Relaxed surfaces of Mg3GaN (Pm-3m)

Miller indices refer to the conventional cell with roughly a = 4.3 Å. A slab's termination, or an adsorbate's site, needn't be the most stable one. Unless it was free, the lattice is the bulk crystal's, which may come from another functional.

A (100) slab (2 Ga, 6 Mg and 2 N atoms), relaxed in RPBE with the first 5 atoms held:
10
Lattice="4.3448 0 0 0 4.3448 0 0 0 20.8372" pbc="T T F"
Ga 0 0 5.857
Mg 2.172 2.172 5.888
Mg 2.172 0 8.082
Mg 0 2.172 8.082
N 2.172 2.172 8.082
Mg 2.172 2.172 10.246
Ga 0 0 10.257
Mg 2.172 0 12.362
Mg 0 2.172 12.362
N 2.172 2.172 12.427

A (100) slab (2 Ga, 6 Mg and 2 N atoms), relaxed in RPBE with the first 5 atoms held:
10
Lattice="4.3448 0 0 0 4.3448 0 0 0 20.8372" pbc="T T F"
N 2.172 2.172 5.903
Mg 2.172 0 5.97
Mg 0 2.172 5.97
Ga 0 0 8.082
Mg 2.172 2.172 8.082
Mg 2.172 0 10.212
Mg 0 2.172 10.212
N 2.172 2.172 10.273
Mg 2.172 2.172 12.441
Ga 0 0 12.472

A (100) slab with H added as an adsorbate (4 Ga, 1 H, 12 Mg and 4 N atoms), relaxed in RPBE with the first 10 atoms held:
21
Lattice="4.3448 4.3448 0 -4.3448 4.3448 0 0 0 20.8372" pbc="T T F"
Ga 0 0 5.857
Mg -2.172 2.172 5.888
Mg 2.172 2.172 5.888
Ga 0 4.345 5.857
N -2.172 2.172 8.082
Mg 0 2.172 8.082
N 2.172 2.172 8.082
Mg -2.172 4.345 8.082
Mg 2.172 4.345 8.082
Mg 0 6.517 8.082
Mg 2.173 2.172 10.182
Mg -2.173 2.172 10.264
Ga -0.001 0.001 10.378
Ga -0.001 4.344 10.378
Mg -0.033 2.172 12.416
Mg -2.174 4.314 12.416
Mg 2.171 4.376 12.416
Mg 0.029 6.517 12.416
N 2.17 6.517 12.497
N 2.169 2.172 12.967
H 2.173 2.172 14.007

A (100) slab with H added as an adsorbate (4 Ga, 1 H, 12 Mg and 4 N atoms), relaxed in RPBE with the first 10 atoms held:
21
Lattice="4.3448 4.3448 0 -4.3448 4.3448 0 0 0 20.8372" pbc="T T F"
Ga 0 0 5.857
Mg -2.172 2.172 5.888
Mg 2.172 2.172 5.888
Ga 0 4.345 5.857
N -2.172 2.172 8.082
Mg 0 2.172 8.082
N 2.172 2.172 8.082
Mg -2.172 4.345 8.082
Mg 2.172 4.345 8.082
Mg 0 6.517 8.082
Ga 0 0 10.093
Mg -2.172 2.172 10.286
Mg 2.172 2.172 10.286
Ga 0 4.345 10.299
Mg 0 2.109 12.476
N -2.172 2.172 12.453
N 2.172 2.172 12.453
Mg -2.236 4.345 12.476
Mg 2.236 4.345 12.476
Mg 0 6.58 12.476
H 0 0 13.137

A (100) slab (4 Ga, 12 Mg and 4 N atoms), relaxed in RPBE with the first 10 atoms held:
20
Lattice="4.3448 4.3448 0 -4.3448 4.3448 0 0 0 20.8372" pbc="T T F"
Ga 0 0 5.857
Mg -2.172 2.172 5.888
Mg 2.172 2.172 5.888
Ga 0 4.345 5.857
N -2.172 2.172 8.082
Mg 0 2.172 8.082
N 2.172 2.172 8.082
Mg -2.172 4.345 8.082
Mg 2.172 4.345 8.082
Mg 0 6.517 8.082
Mg 2.173 2.172 10.248
Ga 0.001 0 10.273
Mg -2.172 2.172 10.252
Ga 0.001 4.345 10.273
N -2.171 2.172 12.438
Mg 0.002 2.172 12.373
Mg -2.171 4.345 12.374
Mg 2.174 4.344 12.374
N -2.171 6.517 12.442
Mg 0.001 6.517 12.374

A (100) slab (4 Ga, 12 Mg and 4 N atoms), relaxed in r2SCAN with the first 10 atoms held:
20
Lattice="4.2591 0 0 0 4.2591 0 0 0 29.2269" pbc="T T F"
Mg 2.13 0 11.419
Mg 0 2.13 11.419
N 2.13 2.13 11.419
Ga 0 0 13.549
Mg 2.13 2.13 13.549
Mg 2.13 0 15.678
Mg 0 2.13 15.678
N 2.13 2.13 15.678
Ga 0 0 17.808
Mg 2.13 2.13 17.808
N 2.13 2.13 7.137
Mg 2.13 0 7.204
Mg 0 2.13 7.204
Ga 0 0 9.233
Mg 2.13 2.13 9.301
Mg 2.13 0 19.916
Mg 0 2.13 19.916
N 2.13 2.13 19.955
Ga 0 0 22.057
Mg 2.13 2.13 22.083

A (310) slab (16 Ga, 48 Mg and 16 N atoms), relaxed in r2SCAN:
80
Lattice="8.5182 0 0 0 13.4685 0 0 0 25.0948" pbc="T T F"
Mg 2.13 10.742 7.223
Mg 2.13 4.574 7.368
N 2.13 2.585 7.829
Mg 4.344 2.674 7.829
Mg 8.434 2.674 7.829
Ga 4.358 9.21 7.812
Ga 8.42 9.21 7.812
N 6.389 2.448 7.951
Mg 2.13 0.619 8.527
Mg 6.389 7.349 8.533
Mg 2.13 7.476 8.523
Mg 6.389 0.593 8.68
Ga 0.019 5.503 8.912
Ga 4.24 5.503 8.912
N 2.13 11.998 8.881
Mg 4.283 12.023 9.165
Mg 8.495 12.023 9.165
N 6.389 12.097 9.256
Mg 6.389 3.522 9.689
Mg 6.389 10.075 9.74
Mg 2.13 3.188 9.896
Mg 2.13 10.113 10.012
Ga 0.049 1.237 10.498
Ga 4.211 1.237 10.498
N 2.13 8.072 10.568
Mg 4.263 8.064 10.563
N 6.389 8.088 10.564
Mg 8.514 8.064 10.563
Mg 2.13 6.026 11.123
Mg 6.389 6.08 11.193
Mg 6.389 12.721 11.276
Mg 2.13 12.825 11.256
N 2.13 4.038 11.818
Mg 4.26 4.007 11.805
Mg 8.517 4.007 11.805
N 6.389 4.051 11.752
Ga 0.025 10.791 11.85
Ga 4.235 10.791 11.85
Mg 6.389 1.997 12.413
Mg 6.389 8.851 12.504
Mg 2.13 8.658 12.591
Mg 2.13 2.043 12.682
Ga 4.284 6.718 13.245
Ga 8.494 6.718 13.245
Mg 0.001 0.033 13.29
Mg 4.258 0.033 13.29
N 6.389 0.003 13.276
N 2.13 13.458 13.343
Mg 6.389 4.684 13.838
Mg 2.13 4.788 13.819
Mg 2.13 11.429 13.902
Mg 6.389 11.483 13.971
Mg 0.004 9.446 14.532
N 2.13 9.421 14.531
Mg 4.255 9.446 14.532
N 6.389 9.437 14.527
Ga 4.308 2.803 14.597
Ga 8.47 2.803 14.597
Mg 6.389 7.396 15.083
Mg 6.389 0.853 15.199
Mg 2.13 0.518 15.406
Mg 2.13 7.435 15.355
N 2.13 5.412 15.838
Mg 0.024 5.486 15.929
Mg 4.235 5.486 15.929
N 6.389 5.511 16.214
Ga 4.278 12.006 16.182
Ga 8.499 12.006 16.182
Mg 2.13 3.448 16.415
Mg 6.389 3.421 16.568
Mg 6.389 10.033 16.572
Mg 2.13 10.16 16.562
N 2.13 1.593 17.144
Mg 0.084 1.367 17.266
Mg 4.175 1.367 17.266
N 6.389 1.455 17.265
Ga 0.099 8.299 17.283
Ga 4.16 8.299 17.283
Mg 6.389 12.935 17.727
Mg 6.389 6.767 17.872

A (210) slab (6 Ga, 18 Mg and 6 N atoms), relaxed in r2SCAN with the first 10 atoms held:
30
Lattice="4.2591 0 0 0 9.5237 0 0 0 24.7961" pbc="T T F"
Mg 2.13 0 10.969
Mg 0 4.762 10.969
N 2.13 4.762 10.969
Mg 2.13 2.857 11.922
Ga 0 7.619 11.922
Mg 0 0.952 12.874
N 2.13 0.952 12.874
Mg 2.13 5.714 12.874
Ga 0 3.809 13.827
Mg 2.13 8.571 13.827
Mg 0 2.977 7.107
N 2.13 2.776 7.263
Mg 2.13 7.277 7.323
Ga 0 5.781 8.151
Mg 2.13 1.042 8.253
Mg 2.13 3.957 8.948
N 2.13 8.594 8.94
Mg 0 8.558 9.124
Ga 0 1.855 10.053
Mg 2.13 6.694 10.113
Mg 2.13 1.979 14.719
Mg 0 6.676 14.686
N 2.13 6.672 14.749
Mg 2.13 4.793 15.808
Ga 0 9.372 16.154
N 2.13 2.873 16.609
Mg 0 2.981 16.659
Mg 2.13 7.627 16.651
Mg 2.13 1.056 17.477
Ga 0 6.028 17.551
